Relaxed crystal structures

InTaN (I4/mmm), relaxed in r2SCAN:
{"group": "I4/mmm", "cell": {"a": 2.984, "c": 20.631}, "sites": [["In", "4e", 0, 0, 0.0695], ["Ta", "4e", 0, 0, 0.3164], ["N", "4e", 0, 0, 0.2104]]}

InTaN (P-3m1), relaxed in r2SCAN:
{"group": "P-3m1", "cell": {"a": 3.383, "c": 10.295}, "sites": [["Ta", "2d", "1/3", "2/3", 0.1347], ["N", "2d", "1/3", "2/3", 0.9249], ["In", "2d", "1/3", "2/3", 0.6198]]}

InTaN (P3m1), relaxed in r2SCAN:
{"group": "P3m1", "cell": {"a": 3.02, "c": 11.928}, "sites": [["Ta", "1a", 0, 0, 0], ["N", "1b", "1/3", "2/3", 0.1163], ["Ta", "1a", 0, 0, 0.2401], ["N", "1b", "1/3", "2/3", 0.3364], ["In", "1b", "1/3", "2/3", 0.5211], ["In", "1c", "2/3", "1/3", 0.7904]]}

InTaN (Cmc21), relaxed in r2SCAN:
{"group": "Cmc2_1", "cell": {"a": 2.939, "b": 163.924, "c": 5.204}, "sites": [["Ta", "4a", 0, 0.0137, -0.0077], ["Ta", "4a", 0, 0.0411, 0.4921], ["Ta", "4a", 0, 0.0685, -0.0078], ["Ta", "4a", 0, 0.0959, 0.4905], ["Ta", "4a", 0, 0.5046, 0.4923], ["Ta", "4a", 0, 0.5228, 0.4923], ["Ta", "4a", 0, 0.532, -0.0078], ["Ta", "4a", 0, 0.5502, -0.0079], ["Ta", "4a", 0, 0.5593, 0.4921], ["Ta", "4a", 0, 0.5776, 0.4916], ["Ta", "4a", 0, 0.5867, -0.0084], ["Ta", "4a", 0, 0.605, -0.0077], ["Ta", "4a", 0, 0.6136, 0.5], ["N", "4a", 0, 0.0137, 0.3844], ["N", "4a", 0, 0.0411, 0.8843], ["N", "4a", 0, 0.0684, 0.3841], ["N", "4a", 0, 0.0958, 0.8831], ["N", "4a", 0, 0.0029, 0.7958], ["N", "4a", 0, 0.0244, 0.7957], ["N", "4a", 0, 0.0303, 0.2957], ["N", "4a", 0, 0.0518, 0.2956], ["N", "4a", 0, 0.0577, 0.7957], ["N", "4a", 0, 0.0792, 0.7953], ["N", "4a", 0, 0.0851, 0.2954], ["N", "4a", 0, 0.1066, 0.2947], ["N", "4a", 0, 0.1126, 0.7976], ["In", "4a", 0, 0.124, 0.1189], ["In", "4a", 0, 0.633, 0.6472], ["In", "4a", 0, 0.1436, 0.142], ["In", "4a", 0, 0.6532, 0.6471], ["In", "4a", 0, 0.1636, 0.1391], ["In", "4a", 0, 0.6737, 0.6439], ["In", "4a", 0, 0.1839, 0.1436], ["In", "4a", 0, 0.6941, 0.6432], ["In", "4a", 0, 0.2043, 0.1407], ["In", "4a", 0, 0.7145, 0.6417], ["In", "4a", 0, 0.2246, 0.1428], ["In", "4a", 0, 0.7347, 0.6426], ["In", "4a", 0, 0.2449, 0.1409]]}

InTaN (P-3), relaxed in r2SCAN:
{"group": "P-3", "cell": {"a": 5.197, "c": 49.857}, "sites": [["Ta", "2d", "1/3", "2/3", 0], ["Ta", "6g", 0.6764, 0, 0.052], ["Ta", "2d", "1/3", "2/3", 0.1047], ["Ta", "2d", "1/3", "2/3", 0.8953], ["Ta", "6g", 0.3278, 0.0001, 0.1558], ["Ta", "2c", 0, 0, 0.2111], ["Ta", "2d", "1/3", "2/3", 0.2117], ["Ta", "2d", "1/3", "2/3", 0.7882], ["N", "6g", 0.3417, 0, 0.0252], ["N", "6g", 0.3449, 0, 0.0788], ["N", "6g", 0.6657, 0.0001, 0.1293], ["N", "6g", 0.6619, -0.0004, 0.1833], ["In", "6g", 0.332, -0.0004, 0.2612], ["In", "2d", "1/3", "2/3", 0.4878], ["In", "2c", 0, 0, 0.4635], ["In", "2d", "1/3", "2/3", 0.5548], ["In", "2d", "1/3", "2/3", 0.4217], ["In", "2c", 0, 0, 0.3953], ["In", "2d", "1/3", "2/3", 0.62], ["In", "2d", "1/3", "2/3", 0.3545], ["In", "2c", 0, 0, 0.3158], ["In", "2d", "1/3", "2/3", 0.6835]]}

TaN (C2/m), no spin, relaxed in r2SCAN:
{"group": "C2/m", "cell": {"a": 5.17, "b": 8.95, "c": 23.682, "beta": 94.14}, "sites": [["Ta", "4g", 0, 0.3333, 0], ["Ta", "4i", 0.7126, 0, 0.1101], ["Ta", "8j", 0.6984, 0.3381, 0.1101], ["Ta", "8j", 0.0734, 0.3332, 0.2216], ["Ta", "4i", 0.4376, 0, 0.3301], ["Ta", "8j", 0.9453, 0.1641, 0.3301], ["Ta", "4i", 0.1481, 0, 0.4479], ["Ta", "8j", 0.1478, 0.3335, 0.4481], ["N", "4i", 0.3584, 0, 0.0533], ["N", "8j", 0.8472, 0.1703, 0.0533], ["N", "4i", 0.3987, 0, 0.167], ["N", "8j", 0.8837, 0.1716, 0.1669], ["N", "4i", 0.7566, 0, 0.2739], ["N", "8j", 0.7578, 0.333, 0.2739], ["N", "4i", 0.7929, 0, 0.3879], ["N", "8j", 0.7961, 0.3323, 0.388]]}

InTaN (Pmm2), relaxed in r2SCAN:
{"group": "Pmm2", "cell": {"a": 2.961, "b": 2.908, "c": 142.276}, "sites": [["Ta", "1a", 0, 0, 0], ["Ta", "1c", 0.5, 0, 0.0178], ["Ta", "1a", 0, 0, 0.0356], ["Ta", "1c", 0.5, 0, 0.0534], ["Ta", "1a", 0, 0, 0.0712], ["Ta", "1c", 0.5, 0, 0.089], ["Ta", "1a", 0, 0, 0.1068], ["Ta", "1c", 0.5, 0, 0.1246], ["Ta", "1a", 0, 0, 0.1424], ["Ta", "1c", 0.5, 0, 0.1602], ["Ta", "1a", 0, 0, 0.178], ["Ta", "1c", 0.5, 0, 0.1958], ["Ta", "1a", 0, 0, 0.2136], ["Ta", "1c", 0.5, 0, 0.2314], ["Ta", "1a", 0, 0, 0.2491], ["Ta", "1c", 0.5, 0, 0.2669], ["Ta", "1a", 0, 0, 0.2847], ["Ta", "1c", 0.5, 0, 0.3025], ["Ta", "1a", 0, 0, 0.3203], ["Ta", "1c", 0.5, 0, 0.3381], ["Ta", "1a", 0, 0, 0.3559], ["Ta", "1c", 0.5, 0, 0.3737], ["Ta", "1a", 0, 0, 0.3915], ["Ta", "1c", 0.5, 0, 0.4093], ["Ta", "1a", 0, 0, 0.4271], ["Ta", "1c", 0.5, 0, 0.445], ["N", "1d", 0.5, 0.5, 0.006], ["N", "1b", 0, 0.5, 0.0238], ["N", "1d", 0.5, 0.5, 0.0416], ["N", "1b", 0, 0.5, 0.0594], ["N", "1d", 0.5, 0.5, 0.0771], ["N", "1b", 0, 0.5, 0.0949], ["N", "1d", 0.5, 0.5, 0.1127], ["N", "1b", 0, 0.5, 0.1305], ["N", "1d", 0.5, 0.5, 0.1483], ["N", "1b", 0, 0.5, 0.1661], ["N", "1d", 0.5, 0.5, 0.1839], ["N", "1b", 0, 0.5, 0.2017], ["N", "1d", 0.5, 0.5, 0.2195], ["N", "1b", 0, 0.5, 0.2373], ["N", "1d", 0.5, 0.5, 0.2551], ["N", "1b", 0, 0.5, 0.2729], ["N", "1d", 0.5, 0.5, 0.2907], ["N", "1b", 0, 0.5, 0.3084], ["N", "1d", 0.5, 0.5, 0.3262], ["N", "1b", 0, 0.5, 0.344], ["N", "1d", 0.5, 0.5, 0.3618], ["N", "1b", 0, 0.5, 0.3796], ["N", "1d", 0.5, 0.5, 0.3974], ["N", "1b", 0, 0.5, 0.4152], ["N", "1d", 0.5, 0.5, 0.4331], ["N", "1b", 0, 0.5, 0.4498], ["In", "1b", 0, 0.5, 0.4668], ["In", "1d", 0.5, 0.5, 0.4886], ["In", "1b", 0, 0.5, 0.509], ["In", "1d", 0.5, 0.5, 0.5296], ["In", "1b", 0, 0.5, 0.5504], ["In", "1d", 0.5, 0.5, 0.5711], ["In", "1b", 0, 0.5, 0.5917], ["In", "1d", 0.5, 0.5, 0.6124], ["In", "1b", 0, 0.5, 0.6331], ["In", "1d", 0.5, 0.5, 0.6537], ["In", "1b", 0, 0.5, 0.6743], ["In", "1d", 0.5, 0.5, 0.695], ["In", "1b", 0, 0.5, 0.7156], ["In", "1d", 0.5, 0.5, 0.7363], ["In", "1b", 0, 0.5, 0.7569], ["In", "1d", 0.5, 0.5, 0.7776], ["In", "1b", 0, 0.5, 0.7982], ["In", "1d", 0.5, 0.5, 0.8189], ["In", "1b", 0, 0.5, 0.8396], ["In", "1d", 0.5, 0.5, 0.8602], ["In", "1b", 0, 0.5, 0.8808], ["In", "1d", 0.5, 0.5, 0.9016], ["In", "1b", 0, 0.5, 0.9221], ["In", "1d", 0.5, 0.5, 0.9427], ["In", "1b", 0, 0.5, 0.9638], ["In", "1d", 0.5, 0.5, 0.9837]]}

InTaN (Pmc21), relaxed in r2SCAN:
{"group": "Pmc2_1", "cell": {"a": 2.934, "b": 82.938, "c": 5.213}, "sites": [["Ta", "2a", 0, 0.0271, 0.9836], ["Ta", "2a", 0, 0.0812, 0.4835], ["Ta", "2a", 0, 0.1353, 0.9836], ["Ta", "2a", 0, 0.1895, 0.4819], ["Ta", "2b", 0.5, 0.009, 0.4835], ["Ta", "2b", 0.5, 0.0451, 0.4834], ["Ta", "2b", 0.5, 0.0631, 0.9833], ["Ta", "2b", 0.5, 0.0992, 0.9832], ["Ta", "2b", 0.5, 0.1173, 0.4833], ["Ta", "2b", 0.5, 0.1534, 0.4829], ["Ta", "2b", 0.5, 0.1714, 0.9828], ["Ta", "2b", 0.5, 0.2075, 0.9837], ["Ta", "2b", 0.5, 0.2245, 0.492], ["N", "2a", 0, 0.0271, 0.3755], ["N", "2a", 0, 0.0812, 0.8753], ["N", "2a", 0, 0.1353, 0.3752], ["N", "2a", 0, 0.1894, 0.8742], ["N", "2a", 0, 0.0058, 0.7869], ["N", "2a", 0, 0.0483, 0.7868], ["N", "2a", 0, 0.0599, 0.2868], ["N", "2a", 0, 0.1024, 0.2867], ["N", "2a", 0, 0.1141, 0.7868], ["N", "2a", 0, 0.1565, 0.7865], ["N", "2a", 0, 0.1682, 0.2866], ["N", "2a", 0, 0.2106, 0.2857], ["N", "2a", 0, 0.2224, 0.7886], ["In", "2a", 0, 0.2453, 0.1162], ["In", "2b", 0.5, 0.2632, 0.6597], ["In", "2b", 0.5, 0.2844, 0.1698], ["In", "2b", 0.5, 0.3043, 0.6708], ["In", "2b", 0.5, 0.3253, 0.1673], ["In", "2b", 0.5, 0.3459, 0.6675], ["In", "2b", 0.5, 0.3665, 0.1668], ["In", "2b", 0.5, 0.3869, 0.6648], ["In", "2b", 0.5, 0.4074, 0.1631], ["In", "2b", 0.5, 0.4281, 0.6621], ["In", "2b", 0.5, 0.4486, 0.1617], ["In", "2b", 0.5, 0.4691, 0.6604], ["In", "2b", 0.5, 0.4896, 0.1592]]}

InTaN (Cmc21), relaxed in r2SCAN:
{"group": "Cmc2_1", "cell": {"a": 2.947, "b": 151.613, "c": 5.201}, "sites": [["Ta", "4a", 0, 0.0148, -0.0138], ["Ta", "4a", 0, 0.0444, 0.4858], ["Ta", "4a", 0, 0.074, -0.0137], ["Ta", "4a", 0, 0.104, 0.4857], ["Ta", "4a", 0, 0.5049, 0.4861], ["Ta", "4a", 0, 0.5247, 0.4861], ["Ta", "4a", 0, 0.5345, -0.014], ["Ta", "4a", 0, 0.5543, -0.0145], ["Ta", "4a", 0, 0.5642, 0.4855], ["Ta", "4a", 0, 0.584, 0.4858], ["Ta", "4a", 0, 0.5936, -0.0149], ["Ta", "4a", 0, 0.6129, 0], ["N", "4a", 0, 0.0148, 0.3784], ["N", "4a", 0, 0.0444, 0.878], ["N", "4a", 0, 0.074, 0.3782], ["N", "4a", 0, 0.1033, 0.8776], ["N", "4a", 0, 0.0032, 0.7896], ["N", "4a", 0, 0.0264, 0.7896], ["N", "4a", 0, 0.0328, 0.2896], ["N", "4a", 0, 0.056, 0.2889], ["N", "4a", 0, 0.0623, 0.7888], ["N", "4a", 0, 0.0855, 0.7893], ["N", "4a", 0, 0.0921, 0.2926], ["N", "4a", 0, 0.1151, 0.266], ["In", "4a", 0, 0.1245, 0.6262], ["In", "4a", 0, 0.6352, 0.1622], ["In", "4a", 0, 0.1464, 0.6652], ["In", "4a", 0, 0.657, 0.1708], ["In", "4a", 0, 0.1682, 0.6666], ["In", "4a", 0, 0.679, 0.1696], ["In", "4a", 0, 0.1899, 0.671], ["In", "4a", 0, 0.7009, 0.1732], ["In", "4a", 0, 0.2118, 0.6704], ["In", "4a", 0, 0.7227, 0.1707], ["In", "4a", 0, 0.2336, 0.6703], ["In", "4a", 0, 0.7445, 0.1718]]}

InTaN (Ima2), relaxed in r2SCAN:
{"group": "Ima2", "cell": {"a": 5.777, "b": 2.952, "c": 88.989}, "sites": [["In", "4b", 0.25, 0.0219, 0], ["In", "4b", 0.25, 0.067, 0.2393], ["In", "4b", 0.25, 0.2222, 0.0331], ["In", "4b", 0.25, 0.2455, 0.2037], ["In", "4b", 0.25, 0.2399, 0.0681], ["In", "4b", 0.25, 0.2544, 0.6693], ["In", "4b", 0.25, 0.7579, 0.1358], ["In", "4b", 0.25, 0.74, 0.6013], ["Ta", "4a", 0, 0, 0.3027], ["Ta", "4a", 0, 0, 0.3598], ["Ta", "4a", 0, 0, 0.4168], ["Ta", "4a", 0, 0, 0.474], ["Ta", "4a", 0, 0, 0.7741], ["Ta", "4a", 0, 0, 0.8312], ["Ta", "4a", 0, 0, 0.8883], ["Ta", "4a", 0, 0, 0.9454], ["N", "4b", 0.25, 0, 0.3218], ["N", "4b", 0.25, 0, 0.3788], ["N", "4b", 0.25, 0.0002, 0.4359], ["N", "4b", 0.25, 0, 0.8503], ["N", "4b", 0.25, 0, 0.9074], ["N", "4b", 0.25, 0.004, 0.2663], ["N", "4b", 0.25, 0.5005, 0.2932], ["N", "4b", 0.25, 0.5015, 0.4643]]}
